Relaxed point defects in SiGeAg2Li2Zn2O8 (P-4)

Each is one defect in a periodic cell, named by the atoms that it adds and removes. Nearby atoms may have rearranged, and its site needn't be the most stable one. Unless it was free, the lattice is the bulk crystal's, which may come from another functional.

One interstitial Ge atom (Ag8Ge5Li8O32Si4Zn8, charge +3, atomic moments summing to 0.9 μB), loosely relaxed in r2SCAN:
65
Lattice="-9.7579 0 0 0 -9.7579 0 -4.8789 -4.8789 7.9245" pbc="T T T"
Si -9.772 -4.869 0.038
O -8.916 -8.738 0.866
O -5.89 -5.736 0.923
O -3.878 -4.025 0.948
O -0.863 -1.007 0.898
O -0.976 -5.801 0.969
O -8.8 -3.954 0.974
O -4.008 -8.921 1.149
O -5.783 -0.815 1.138
Li -4.879 -7.04 1.839
Zn -2.136 -9.775 1.905
Zn -7.674 -9.747 1.879
Li -9.779 -7.267 1.903
Zn -7.33 -4.852 1.925
Zn -2.428 -4.904 1.943
Li -4.849 -2.693 1.863
Li -9.754 -2.487 1.916
Ge -4.925 -9.724 2.61
O -6.371 -8.366 2.646
O -3.413 -11.152 2.673
O -8.263 -6.347 2.835
O -8.339 -11.208 2.893
O -11.189 -8.303 2.889
O -3.428 -6.34 2.889
O -11.258 -3.408 2.855
O -6.338 -3.407 2.867
Ge -2.492 -12.159 3.908
Ge -7.279 -7.351 3.895
Ag -9.756 -4.879 3.854
Ag -4.884 -4.865 3.923
Ag -9.765 -9.754 4.037
Ge -12.17 -7.297 3.975
Ge -7.346 -2.458 3.968
Ag -4.82 -9.806 4.918
O -11.266 -11.174 5.004
O -8.257 -8.334 4.995
O -6.252 -6.391 4.957
O -11.145 -6.31 5.027
O -8.371 -3.441 5.025
O -3.503 -3.368 4.986
O -6.38 -11.271 5.143
O -3.366 -8.25 5.156
Zn -9.815 -12.188 5.92
Zn -9.699 -7.316 5.923
Li -7.347 -4.933 5.911
Li -12.181 -4.83 5.92
Zn -4.899 -12.322 6.082
Li -7.413 -9.763 6.077
Li -12.061 -9.729 6.092
Zn -4.876 -7.221 6.067
O -5.912 -13.765 6.915
O -8.896 -10.767 6.945
O -13.772 -10.712 6.94
O -13.644 -5.763 6.912
O -10.688 -13.661 6.975
O -5.773 -8.783 6.952
O -10.616 -8.72 6.959
O -8.834 -5.834 6.98
Ag -7.32 -12.185 7.826
Si -4.896 -4.884 7.846
Ag -12.21 -12.147 7.894
Si -9.756 -9.75 7.899
Ag -7.331 -7.355 7.911
Ag -12.212 -7.319 7.861
Si -9.764 -4.869 7.854

O in place of one Li atom (Ag8Ge4Li7O33Si4Zn8, charge +1), loosely relaxed in r2SCAN:
64
Lattice="-9.7579 0 0 0 -9.7579 0 -4.8789 -4.8789 7.9245" pbc="T T T"
Si -4.83 -4.887 0.037
Ag -7.423 -7.255 0.204
Ag -2.439 -7.162 0.408
O -1.167 -5.551 0.847
O -8.606 -9.006 0.858
O -3.794 -8.823 0.885
O -8.835 -3.911 0.902
O -5.819 -5.781 0.978
O -3.929 -3.911 0.989
O -0.891 -0.992 0.965
O -5.714 -0.915 0.967
Zn -2.522 -10.085 1.742
O -10.864 -7.949 1.805
Zn -7.225 -9.818 1.928
Li -4.927 -7.291 1.949
Zn -7.32 -4.802 1.862
Li -9.708 -2.425 1.926
Zn -2.484 -4.714 2.04
Li -4.882 -2.441 1.951
O -8.225 -6.216 2.842
O -8.272 -11.174 2.917
O -6.307 -8.315 2.857
O -3.393 -6.293 2.882
O -6.332 -3.42 2.867
O -3.469 -11.223 2.977
O -11.463 -8.556 2.964
O -11.195 -3.365 2.972
Ag -9.735 -4.906 3.739
Ag -9.754 -9.781 3.936
Ge -7.326 -7.292 3.896
Ge -7.312 -12.213 3.993
Ag -4.927 -9.752 4.023
Ag -4.883 -4.799 4.049
Ge -12.194 -12.16 4.079
Ge -2.498 -7.245 4.057
O -8.34 -8.309 4.956
O -11.125 -6.332 5.03
O -6.332 -6.316 5
O -8.354 -3.438 5.036
O -6.312 -11.252 5.096
O -11.15 -11.156 5.104
O -3.425 -8.313 5.089
O -3.418 -3.407 5.149
Zn -4.909 -7.269 5.938
Zn -9.727 -12.199 6.028
Li -7.288 -9.753 5.958
Zn -9.702 -7.326 5.999
Li -7.291 -4.853 5.99
Zn -4.912 -12.23 6.107
Li -12.189 -9.767 6.083
Li -12.181 -4.821 6.114
O -5.802 -8.745 6.82
O -10.581 -8.849 6.923
O -13.71 -5.889 6.896
O -8.806 -5.82 6.91
O -5.799 -13.713 7.007
O -10.657 -13.633 6.994
O -13.767 -10.697 6.958
O -8.725 -10.811 7.109
Si -4.924 -9.675 7.841
Ag -7.315 -7.347 7.824
Ag -12.13 -7.298 7.883
Si -14.592 -4.923 7.91
Si -9.713 -4.858 7.875

O in place of one Li atom (Ag8Ge4Li7O33Si4Zn8, charge -1), loosely relaxed in r2SCAN:
64
Lattice="-9.7579 0 0 0 -9.7579 0 -4.8789 -4.8789 7.9245" pbc="T T T"
Ag -2.302 -7.388 0.164
Ag -7.453 -7.286 0.19
O -8.662 -9.075 0.814
O -3.943 -8.86 0.882
O -1.085 -5.674 0.902
O -8.84 -3.913 0.922
O -5.81 -0.968 0.909
O -0.962 -0.987 0.892
O -5.875 -5.771 0.972
O -3.97 -3.947 0.96
Zn -2.479 -9.846 1.804
Zn -7.256 -4.648 1.799
Zn -7.267 -9.824 1.906
Li -4.88 -7.342 1.876
Zn -2.496 -4.864 1.928
Li -9.771 -2.428 1.906
Li -4.875 -2.42 1.897
O -8.642 -7.019 2.575
O -11.276 -3.385 2.824
O -8.297 -11.206 2.906
O -3.474 -11.195 2.857
O -11.363 -8.49 2.859
O -6.303 -8.353 2.853
O -3.443 -6.333 2.87
O -6.28 -3.349 2.908
O -8.119 -5.704 3.23
Ag -9.753 -9.681 3.84
Ge -7.374 -7.379 3.898
Ge -2.46 -7.389 3.913
Ge -7.317 -12.182 4.019
Ge -2.475 -12.165 3.957
Ag -4.901 -9.792 3.983
Ag -4.92 -4.906 3.99
Ag -9.997 -4.741 4.11
O -11.196 -11.205 5.027
O -3.439 -8.357 5.042
O -11.217 -6.414 5.018
O -6.325 -6.42 4.989
O -3.471 -3.408 5.034
O -6.319 -11.209 5.112
O -8.297 -8.346 5.079
O -8.323 -3.406 5.095
Zn -4.916 -7.399 5.895
Li -7.322 -4.93 5.939
Zn -9.795 -12.19 6.038
Li -12.207 -9.781 5.996
Zn -9.767 -7.369 5.953
Li -12.252 -4.889 5.998
Zn -4.882 -12.205 6.069
Li -7.329 -9.79 6.064
O -13.764 -5.934 6.814
O -10.73 -13.693 6.928
O -5.781 -13.748 6.906
O -10.689 -8.826 6.94
O -5.823 -8.79 6.902
O -8.872 -5.846 6.871
O -8.854 -10.754 6.999
O -13.748 -10.691 6.96
Ag -12.21 -7.293 7.822
Si -4.862 -4.98 7.839
Si -9.782 -4.897 7.85
Si -9.771 -9.77 7.916
Si -4.928 -9.729 7.904
Ag -7.366 -7.348 7.856

O in place of one Li atom (Ag8Ge4Li7O33Si4Zn8, charge -3), loosely relaxed in r2SCAN:
64
Lattice="-9.7579 0 0 0 -9.7579 0 -4.8789 -4.8789 7.9245" pbc="T T T"
Si -9.755 -4.927 0.009
Si -9.777 -0.044 0.034
Ag -2.477 -7.364 0.17
Ag -7.471 -7.371 0.335
O -5.988 -5.74 0.486
O -4.013 -3.999 0.796
O -4.009 -8.882 0.9
O -1.055 -5.758 0.911
O -5.942 -0.916 0.885
O -8.786 -8.962 0.994
O -8.777 -4.016 0.975
O -1.013 -0.966 0.954
Zn -2.552 -9.829 1.831
Zn -2.586 -4.913 1.813
Zn -7.196 -4.768 1.82
Li -4.909 -2.422 1.762
Li -9.797 -2.428 1.873
Zn -7.37 -9.855 2.008
Li -5.238 -7.059 2.051
O -6.313 -3.227 2.734
O -3.523 -11.264 2.811
O -3.493 -6.356 2.779
O -11.329 -3.436 2.753
O -8.429 -11.24 2.941
O -11.437 -8.531 2.95
O -6.45 -8.466 2.961
O -6.469 -5.983 3.024
Ag -9.867 -4.836 3.517
O -8.92 -6.671 3.785
Ag -4.923 -9.797 3.918
Ag -9.649 -9.468 3.929
Ge -2.543 -7.342 3.915
Ge -7.335 -2.46 3.949
Ge -2.502 -2.453 3.905
Ge -7.267 -7.254 4.091
Ag -4.974 -4.85 4.181
O -11.213 -11.243 4.94
O -3.53 -8.344 5.031
O -11.42 -6.302 5.035
O -8.325 -3.474 5.014
O -3.479 -3.444 5.019
O -6.294 -11.3 5.065
O -8.044 -8.523 5.21
O -6.43 -6.434 5.504
Zn -9.666 -7.22 5.586
Zn -9.787 -12.24 5.918
Li -12.192 -9.789 5.927
Zn -4.848 -7.343 6.04
Li -12.244 -4.881 6.012
Li -7.397 -4.886 6.046
Zn -4.889 -12.232 6.069
Li -7.179 -9.878 6.053
O -10.594 -8.723 6.636
O -8.801 -10.768 6.805
O -10.767 -13.633 6.913
O -8.97 -5.825 6.885
O -5.795 -13.693 7.008
O -13.716 -10.756 6.963
O -5.734 -8.828 6.976
O -13.711 -5.865 7.008
Si -9.766 -9.735 7.622
Ag -12.12 -7.414 7.733
Ag -7.401 -7.347 7.71
Si -9.87 -4.875 7.846

O in place of one Li atom (Ag8Ge4Li7O33Si4Zn8, charge -2, atomic moments summing to 0.9 μB), loosely relaxed in r2SCAN:
64
Lattice="-9.7579 0 0 0 -9.7579 0 -4.8789 -4.8789 7.9245" pbc="T T T"
Si -9.755 -4.924 0.04
Si -9.775 -0.041 0.034
Ag -2.46 -7.348 0.191
Ag -7.458 -7.364 0.324
O -5.978 -5.723 0.517
O -3.998 -3.982 0.77
O -4.014 -8.87 0.894
O -1.014 -0.969 0.95
O -5.93 -0.922 0.866
O -8.781 -8.958 0.995
O -1.042 -5.753 0.963
O -8.788 -4.001 1.01
Zn -2.561 -9.838 1.823
Zn -2.594 -4.892 1.815
Zn -7.178 -4.738 1.793
Li -4.904 -2.418 1.75
Li -9.811 -2.408 1.909
Zn -7.34 -9.844 1.976
Li -5.217 -7.1 2.042
O -3.509 -11.292 2.791
O -3.526 -6.33 2.79
O -11.302 -3.487 2.804
O -6.307 -3.224 2.759
O -11.456 -8.534 2.945
O -8.424 -11.178 2.969
O -6.42 -8.49 3.009
O -6.517 -5.968 3.051
Ag -9.78 -4.935 3.486
O -8.945 -6.852 3.705
Ag -4.884 -9.857 3.948
Ag -9.596 -9.334 3.885
Ge -2.559 -7.333 3.901
Ge -2.501 -2.474 3.906
Ge -7.35 -2.441 3.952
Ge -7.252 -7.289 4.098
Ag -5.018 -4.864 4.144
O -11.221 -11.238 4.926
O -8.378 -3.504 4.938
O -3.537 -8.324 5.03
O -11.397 -6.273 4.977
O -3.52 -3.459 4.998
O -6.319 -11.312 5.096
O -8.035 -8.489 5.292
O -6.419 -6.432 5.494
Zn -9.707 -7.196 5.625
Zn -9.804 -12.238 5.896
Li -12.2 -9.793 5.907
Li -12.253 -4.878 5.999
Zn -4.883 -12.226 6.084
Li -7.182 -9.906 6.088
Zn -4.833 -7.359 6.087
Li -7.398 -4.842 6.054
O -10.603 -8.732 6.626
O -8.815 -10.784 6.8
O -10.781 -13.624 6.906
O -8.969 -5.794 6.852
O -5.799 -13.693 7.007
O -13.717 -10.75 6.989
O -5.738 -8.833 7
O -13.706 -5.858 7.002
Si -9.763 -9.735 7.617
Ag -12.126 -7.421 7.737
Ag -7.398 -7.325 7.661
Si -9.871 -4.858 7.832

O in place of one Ag atom (Ag7Ge4Li8O33Si4Zn8, charge -1), loosely relaxed in r2SCAN:
64
Lattice="-9.7579 0 0 0 -9.7579 0 -4.8789 -4.8789 7.9245" pbc="T T T"
Ag -2.401 -7.33 0.009
Si -0.048 -4.678 0.031
Ag -7.293 -2.468 0.008
Ag -2.48 -2.388 0.038
Si -9.755 -0.126 0.076
O -3.893 -8.887 0.938
O -5.84 -5.774 0.932
O -1.015 -5.67 0.871
O -8.785 -8.973 0.989
O -3.941 -3.923 0.953
O -5.8 -0.957 0.973
O -8.849 -3.867 1.069
O -0.926 -1.043 1.073
Li -9.45 -7.216 1.49
Li -4.946 -7.326 1.789
Zn -7.313 -4.914 1.836
Zn -7.273 -9.756 1.878
Zn -2.443 -9.805 1.915
Zn -2.463 -4.825 1.912
Li -4.891 -2.447 1.94
Li -9.713 -2.418 2.076
O -11.215 -8.32 2.777
O -8.302 -6.304 2.842
O -3.417 -6.32 2.778
O -3.433 -11.205 2.915
O -6.304 -8.33 2.868
O -11.214 -3.455 2.909
O -6.369 -3.465 2.891
O -8.213 -11.142 3
Ag -9.797 -9.724 3.894
Ge -7.327 -7.325 3.909
Ge -2.424 -7.315 3.866
Ag -4.879 -4.918 3.877
Ge -7.279 -12.224 4.049
Ag -4.943 -9.806 4.016
Ag -9.713 -4.874 3.992
Ge -12.206 -2.459 3.994
O -11.183 -11.224 5.045
O -8.307 -8.31 5.018
O -3.436 -8.291 4.958
O -11.204 -6.343 4.99
O -6.337 -6.318 4.99
O -3.447 -3.516 5.002
O -8.335 -3.408 5.123
O -6.205 -11.349 5.179
Zn -9.758 -7.319 5.937
Zn -4.85 -7.262 5.88
Li -7.3 -9.752 6.028
Li -12.087 -9.716 5.952
Li -7.345 -4.928 6.02
Zn -4.846 -12.466 6.133
Zn -9.827 -12.201 6.121
Li -12.19 -4.842 6.089
O -13.669 -10.348 6.886
O -10.652 -8.776 6.925
O -5.798 -8.641 6.935
O -8.86 -5.864 6.924
O -5.882 -13.881 7.049
O -10.691 -13.7 6.988
O -8.827 -10.694 6.958
O -13.718 -5.91 6.979
O -13.482 -11.705 7.565
Si -9.764 -9.745 7.916
Si -9.762 -4.9 7.905

O in place of one Ag atom (Ag7Ge4Li8O33Si4Zn8, charge -3), loosely relaxed in r2SCAN:
64
Lattice="-9.7579 0 0 0 -9.7579 0 -4.8789 -4.8789 7.9245" pbc="T T T"
Si -4.788 -0.118 0.095
Ag -2.373 -7.344 0.158
Ag -2.345 -2.486 0.189
O -8.719 -4.006 0.792
O -8.767 -8.85 0.924
O -5.776 -5.809 0.914
O -3.934 -3.941 0.947
O -0.965 -0.875 0.896
O -1.04 -5.601 0.98
O -5.81 -1.018 1.01
O -3.842 -8.973 1.085
Li -9.698 -7.249 1.821
Zn -7.319 -4.925 1.762
Zn -7.296 -9.769 1.913
Li -4.841 -7.294 1.896
Zn -2.446 -4.684 2.039
Li -4.955 -2.559 1.951
Zn -2.369 -9.766 2.17
Li -10.071 -1.719 2.507
O -11.211 -7.977 2.628
O -6.291 -8.317 2.833
O -8.261 -6.319 2.816
O -6.453 -3.504 2.823
O -8.278 -11.11 2.898
O -3.478 -6.163 2.906
O -3.734 -11.479 3.027
O -11.196 -3.358 3.048
O -11.209 -10.464 3.684
Ag -9.714 -4.85 3.795
Ge -7.306 -7.343 3.918
Ge -12.138 -7.182 3.875
Ge -7.359 -2.436 3.921
Ag -4.767 -9.743 3.951
Ag -4.917 -4.728 4.01
Ge -12.138 -11.989 4.144
O -6.329 -11.236 4.996
O -8.316 -8.317 4.971
O -3.359 -8.208 4.963
O -11.128 -6.283 5.043
O -6.3 -6.332 4.985
O -8.301 -3.452 5.048
O -3.413 -3.494 5.063
Li -11.583 -9.707 5.466
O -11.393 -11.569 5.793
Zn -4.884 -12.263 5.879
Li -7.329 -9.768 5.912
Zn -9.679 -7.308 5.935
Zn -4.82 -7.286 5.934
Li -7.299 -4.91 6.032
Li -12.105 -4.809 6.022
Zn -9.67 -12.284 6.103
O -5.81 -13.682 6.935
O -13.937 -10.808 6.924
O -10.561 -8.801 6.885
O -5.794 -8.731 6.852
O -13.697 -5.809 6.911
O -8.721 -10.738 6.987
O -8.751 -5.931 7.027
O -10.551 -13.803 7.063
Ag -12.259 -12.208 7.839
Si -4.929 -9.722 7.841
Ag -12.173 -7.337 7.849
Si -9.695 -9.772 7.877
Si -4.868 -4.87 7.884

O in place of one Ag atom (Ag7Ge4Li8O33Si4Zn8, charge -2, atomic moments summing to 1 μB), loosely relaxed in r2SCAN:
64
Lattice="-9.7579 0 0 0 -9.7579 0 -4.8789 -4.8789 7.9245" pbc="T T T"
Ag -2.337 -2.463 0.117
Si -4.815 -0.083 0.1
Ag -2.391 -7.344 0.185
O -8.69 -4.038 0.837
O -8.742 -8.802 0.88
O -5.787 -5.834 0.873
O -3.926 -3.935 0.938
O -0.96 -0.854 0.934
O -1.026 -5.634 1.028
O -5.84 -0.986 0.998
O -3.866 -8.948 1.089
Zn -7.266 -4.942 1.796
Zn -7.316 -9.747 1.925
Li -9.704 -7.266 1.865
Li -4.853 -7.293 1.897
Li -4.943 -2.531 1.914
Zn -2.46 -4.705 2.02
Zn -2.383 -9.799 2.192
Li -10.053 -1.77 2.491
O -11.237 -8.045 2.645
O -6.297 -8.314 2.839
O -8.245 -6.322 2.828
O -6.401 -3.491 2.829
O -3.663 -11.393 2.93
O -8.279 -11.117 2.873
O -3.483 -6.171 2.918
O -11.215 -3.378 3.047
O -11.161 -10.499 3.764
Ag -9.703 -4.859 3.784
Ge -7.3 -7.342 3.939
Ge -2.391 -7.201 3.877
Ge -7.349 -2.429 3.894
Ag -4.785 -9.727 3.955
Ag -4.91 -4.755 4.037
Ge -12.158 -12 4.095
O -6.332 -11.205 4.969
O -8.31 -8.308 5
O -3.354 -8.231 4.979
O -11.134 -6.286 5.026
O -6.284 -6.347 5.015
O -8.288 -3.443 5.027
O -3.435 -3.41 5.077
Li -11.63 -9.631 5.499
O -11.365 -11.523 5.782
Zn -4.977 -12.248 5.89
Li -7.324 -9.753 5.922
Zn -9.685 -7.298 5.943
Zn -4.818 -7.317 5.967
Li -12.136 -4.868 5.968
Li -7.305 -4.909 6.019
Zn -9.597 -12.26 6.105
O -5.83 -13.685 6.94
O -10.569 -8.787 6.892
O -5.751 -8.794 6.881
O -13.711 -5.804 6.914
O -13.902 -10.891 7.015
O -8.713 -10.721 6.978
O -8.788 -5.881 7.014
O -10.589 -13.739 7.069
Ag -12.271 -12.305 7.574
Si -9.698 -9.766 7.873
Si -4.901 -9.759 7.905
Ag -12.194 -7.341 7.878
Si -4.875 -4.859 7.89

O in place of one Zn atom (Ag8Ge4Li8O33Si4Zn7, charge -2), loosely relaxed in r2SCAN:
64
Lattice="-9.7579 0 0 0 -9.7579 0 -4.8789 -4.8789 7.9245" pbc="T T T"
Ag -2.586 -7.609 0.121
Si -4.839 -0.097 0.106
O -0.959 -5.835 0.84
O -3.94 -4.088 0.826
O -8.742 -3.951 0.864
O -0.877 -0.937 0.925
O -8.815 -8.746 0.952
O -5.855 -5.901 1.028
O -6.095 -0.76 1.109
O -4.245 -8.88 1.367
Zn -2.447 -9.825 1.717
Li -4.849 -2.478 1.716
Zn -2.446 -4.934 1.79
Li -9.748 -2.448 1.811
Li -9.783 -7.295 1.916
Zn -7.359 -4.919 1.869
Li -5.01 -7.311 2.024
Zn -7.502 -9.647 2.08
O -3.39 -11.288 2.739
O -3.459 -6.352 2.737
O -11.266 -8.361 2.818
O -11.18 -3.555 2.761
O -6.354 -3.427 2.759
O -8.424 -11.159 2.939
O -6.431 -8.257 2.94
O -8.34 -6.271 2.952
Ag -4.886 -9.8 3.752
Ag -4.856 -4.876 3.824
Ge -2.398 -2.526 3.818
Ge -2.496 -7.327 3.889
Ge -7.329 -2.429 3.864
Ge -7.365 -7.273 4.066
Ag -9.839 -9.51 4.294
Ag -9.815 -4.993 4.256
O -11.151 -11.323 4.923
O -8.266 -3.475 4.948
O -6.29 -11.248 4.964
O -3.533 -8.323 4.955
O -11.42 -6.254 4.972
O -3.425 -3.44 4.957
O -6.266 -6.272 5.063
O -8.177 -8.359 5.176
Zn -9.757 -12.339 5.931
Zn -4.827 -12.181 5.923
Li -12.28 -9.836 5.875
Li -7.101 -4.713 5.934
Li -7.295 -9.87 6.007
Zn -4.816 -7.277 6.033
Li -12.191 -4.886 5.997
O -5.656 -13.632 6.918
O -13.742 -10.682 6.863
O -10.879 -9.155 6.906
O -10.586 -13.799 6.95
O -8.868 -10.901 6.958
O -5.819 -8.713 6.987
O -13.619 -5.852 7.012
Ag -7.721 -7.328 7.32
O -9.679 -6.626 7.477
O -8.101 -5.045 7.454
Ag -11.66 -7.283 7.688
Ag -12.15 -12.24 7.836
Si -14.575 -14.628 7.919
Si -9.828 -9.919 7.869
Si -4.873 -9.734 7.867

O in place of one Zn atom (Ag8Ge4Li8O33Si4Zn7, charge -4), loosely relaxed in r2SCAN:
64
Lattice="-9.7579 0 0 0 -9.7579 0 -4.8789 -4.8789 7.9245" pbc="T T T"
Si -4.79 -9.703 0.18
Ag -2.372 -7.403 0.226
O -8.934 -8.752 0.937
O -0.962 -5.854 0.91
O -3.978 -4.113 0.878
O -8.802 -4.028 0.856
O -1.006 -0.895 0.922
O -5.822 -5.941 0.997
O -6.047 -0.788 1.133
Li -4.736 -2.327 1.525
O -4.153 -8.949 1.574
Zn -7.329 -4.925 1.799
Zn -2.494 -4.904 1.832
Li -9.769 -2.458 1.772
Zn -2.442 -9.786 1.886
Zn -7.467 -9.622 1.915
Li -9.775 -7.315 1.978
Li -4.939 -7.316 2.023
O -6.312 -3.405 2.604
O -8.437 -11.121 2.802
O -6.45 -8.197 2.839
O -11.163 -3.579 2.781
O -3.307 -11.266 2.934
O -11.204 -8.321 2.938
O -3.446 -6.319 2.854
O -8.363 -6.246 2.911
Ag -5 -9.822 3.728
Ge -7.345 -2.439 3.677
Ag -4.966 -4.829 3.797
Ge -12.093 -2.588 3.922
Ge -7.397 -7.283 4.006
Ge -2.498 -7.334 3.978
Ag -9.854 -9.69 4.322
Ag -9.865 -5.09 4.34
O -8.315 -3.556 4.614
O -6.354 -11.317 4.883
O -3.556 -8.364 4.979
O -6.299 -6.295 5.022
O -3.429 -3.527 4.974
O -11.06 -11.482 5.067
O -8.202 -8.407 5.064
O -11.443 -6.289 5.109
Zn -4.896 -12.253 5.832
Li -12.275 -9.884 5.917
Li -7.364 -9.914 5.917
Li -7.259 -4.696 5.937
Zn -4.867 -7.307 6.011
Zn -9.595 -12.531 6.089
Li -12.27 -4.915 6.109
O -5.668 -13.744 6.783
O -13.778 -10.808 6.863
O -8.842 -10.824 6.893
O -10.893 -9.166 6.913
O -5.793 -8.89 6.876
O -10.855 -13.844 7.098
O -13.709 -5.94 7.073
O -8.448 -13.763 7.156
Ag -7.363 -7.469 7.42
Ag -11.584 -7.202 7.553
Ag -12.195 -12.218 7.847
Si -9.815 -9.913 7.842
O -9.045 -6.306 7.788
Si -4.879 -9.827 7.856
Si -4.902 -4.89 7.893

O in place of one Zn atom (Ag8Ge4Li8O33Si4Zn7, charge -3, atomic moments summing to 0.9 μB), loosely relaxed in r2SCAN:
64
Lattice="-9.7579 0 0 0 -9.7579 0 -4.8789 -4.8789 7.9245" pbc="T T T"
Ag -2.588 -7.569 0.136
Si -4.846 -0.105 0.13
O -0.959 -5.856 0.847
O -3.952 -4.105 0.842
O -8.765 -3.987 0.897
O -0.864 -0.938 0.921
O -8.829 -8.742 0.961
O -5.853 -5.913 1.03
O -6.116 -0.752 1.141
O -4.255 -8.892 1.419
Li -4.87 -2.455 1.625
Zn -2.471 -9.819 1.653
Zn -2.453 -4.935 1.779
Li -9.744 -2.451 1.816
Li -9.786 -7.301 1.926
Zn -7.345 -4.924 1.867
Li -5.011 -7.321 2.022
Zn -7.497 -9.635 2.084
O -3.375 -11.309 2.719
O -3.467 -6.352 2.736
O -11.269 -8.369 2.817
O -11.169 -3.575 2.758
O -6.356 -3.427 2.759
O -8.439 -11.149 2.948
O -6.434 -8.231 2.945
O -8.348 -6.259 2.965
Ag -4.887 -9.816 3.716
Ag -4.855 -4.866 3.812
Ge -2.386 -2.532 3.803
Ge -2.506 -7.337 3.878
Ge -7.332 -2.42 3.854
Ge -7.368 -7.263 4.076
Ag -9.856 -9.478 4.319
Ag -9.803 -5 4.304
O -11.137 -11.338 4.911
O -11.432 -6.248 4.946
O -8.267 -3.469 4.934
O -3.415 -3.442 4.947
O -6.291 -11.246 4.96
O -3.538 -8.33 4.951
O -6.26 -6.26 5.063
O -8.16 -8.363 5.18
Zn -4.822 -12.182 5.903
Li -12.275 -9.85 5.877
Zn -9.747 -12.347 5.953
Li -7.289 -9.856 6.016
Zn -4.825 -7.287 6.035
Li -12.175 -4.894 6.01
Li -7.106 -4.698 5.95
O -5.638 -13.624 6.905
O -13.722 -10.716 6.881
O -10.878 -9.196 6.894
O -10.603 -13.786 6.969
O -8.853 -10.9 6.957
O -5.785 -8.761 6.966
O -13.634 -5.839 6.989
Ag -7.62 -7.281 7.362
O -9.67 -6.596 7.507
O -8.1 -4.939 7.452
Ag -11.769 -7.291 7.639
Ag -12.14 -12.262 7.842
Si -14.575 -14.62 7.912
Si -9.829 -9.922 7.866
Si -4.863 -9.766 7.874

O in place of one Zn atom (Ag8Ge4Li8O33Si4Zn7, charge +1, atomic moments summing to 0.9 μB), loosely relaxed in r2SCAN:
64
Lattice="-9.7579 0 0 0 -9.7579 0 -4.8789 -4.8789 7.9245" pbc="T T T"
Si -9.74 -4.82 0.039
Si -0.03 -0.012 0.02
Ag -7.386 -7.251 0.065
Si -4.819 -4.953 0.112
Ag -2.387 -7.362 0.158
O -3.885 -3.906 0.915
O -5.837 -0.954 0.889
O -1.024 -0.965 0.907
O -8.834 -8.861 0.998
O -3.918 -8.883 0.994
O -0.929 -5.761 0.984
O -8.75 -3.9 0.97
O -5.83 -5.76 1.081
Zn -7.299 -9.756 1.853
Zn -2.391 -9.75 1.938
Li -4.845 -7.345 1.881
Li -9.802 -2.436 1.904
Li -4.847 -2.408 1.884
Li -9.764 -7.316 1.99
Zn -7.375 -4.868 2.003
Zn -2.396 -4.846 1.959
O -6.319 -8.26 2.703
O -3.418 -6.34 2.757
O -6.385 -3.362 2.847
O -3.371 -11.214 2.866
O -11.172 -8.356 2.953
O -8.357 -6.27 2.989
O -11.108 -3.545 3.003
O -8.379 -11.002 3.05
Ag -4.933 -9.758 3.824
Ge -7.252 -7.33 3.894
Ge -2.457 -7.3 3.933
Ag -4.795 -4.832 3.905
Ge -12.142 -2.453 3.94
Ge -7.326 -12.138 3.974
Ag -9.543 -9.725 4.43
Ag -9.751 -5.04 4.59
O -11.088 -11.164 4.96
O -7.983 -8.513 4.989
O -3.536 -8.28 4.964
O -6.263 -6.312 4.971
O -11.454 -6.124 4.999
O -8.349 -3.402 5.015
O -6.28 -11.221 5.064
O -3.423 -3.336 5.075
O -10.451 -8.485 5.8
Li -12.368 -9.787 5.852
Zn -4.873 -7.289 5.997
Li -7.229 -4.806 5.974
Zn -9.759 -12.205 6.067
Zn -4.867 -12.174 6.054
Li -7.151 -9.824 6.106
Li -12.301 -4.796 6.064
O -8.83 -5.646 6.797
O -5.782 -13.663 6.962
O -10.719 -13.594 7.03
O -13.735 -10.652 6.959
O -8.832 -10.746 7.017
O -10.899 -9.088 7.031
O -5.799 -8.714 7.044
O -13.726 -5.832 6.985
Ag -7.512 -7.252 7.429
Ag -12.167 -7.314 7.769
Si -9.754 -4.859 7.892

O in place of one Si atom (Ag8Ge4Li8O33Si3Zn8, charge -2), loosely relaxed in r2SCAN:
64
Lattice="-9.7579 0 0 0 -9.7579 0 -4.8789 -4.8789 7.9245" pbc="T T T"
O -0.198 -9.71 0.033
Si -9.712 -4.912 0.019
Ag -2.364 -7.305 0.078
Ag -7.525 -7.634 0.348
O -4.01 -8.807 0.907
O -5.858 -5.818 0.916
O -3.905 -3.966 0.913
O -8.73 -3.896 0.859
O -5.923 -0.947 0.918
O -1.078 -0.774 0.853
O -0.92 -5.734 1.056
Li -9.675 -2.366 1.84
Li -4.874 -2.444 1.834
Li -4.815 -7.252 1.937
Zn -7.252 -4.814 1.868
Zn -2.486 -9.546 1.959
Zn -2.474 -4.882 1.955
Zn -7.18 -9.8 2.102
O -8.48 -8.403 2.273
Li -9.88 -7.101 2.268
O -3.412 -11.133 2.749
O -11.233 -3.316 2.732
O -11.424 -8.109 2.893
O -3.486 -6.193 2.944
O -6.267 -3.41 2.885
O -8.275 -11.264 2.96
O -6.038 -8.254 2.984
O -8.241 -5.991 3.029
Ge -7.47 -7.458 3.748
Ag -9.943 -9.672 3.789
Ge -2.449 -12.109 3.873
Ag -9.856 -4.657 3.911
Ag -4.99 -9.956 4.001
Ge -7.297 -2.521 4.029
Ag -5.09 -4.959 4.14
Ge -2.622 -7.178 4.204
O -3.389 -8.645 4.943
O -10.909 -6.382 4.887
O -11.151 -11.223 4.995
O -8.328 -8.446 5.009
O -3.43 -3.354 4.955
O -6.518 -6.529 5.055
O -6.288 -11.367 5.184
O -8.298 -3.471 5.15
Zn -5.005 -7.559 5.734
O -3.582 -6.232 5.685
Li -12.107 -4.829 5.785
Zn -9.783 -12.218 6.023
Li -12.148 -9.838 6.043
Li -7.338 -9.816 5.994
Zn -9.68 -7.41 5.966
Li -7.397 -5.078 5.968
Zn -4.81 -12.339 6.117
O -5.785 -8.933 6.926
O -5.891 -13.816 6.993
O -10.776 -13.659 6.962
O -8.846 -10.758 6.969
O -10.688 -8.794 6.977
O -8.916 -5.855 6.974
O -13.677 -10.855 7.087
Ag -12.427 -7.071 7.578
Ag -7.256 -7.33 7.823
Si -9.767 -9.772 7.906
Si -9.831 -4.879 7.901
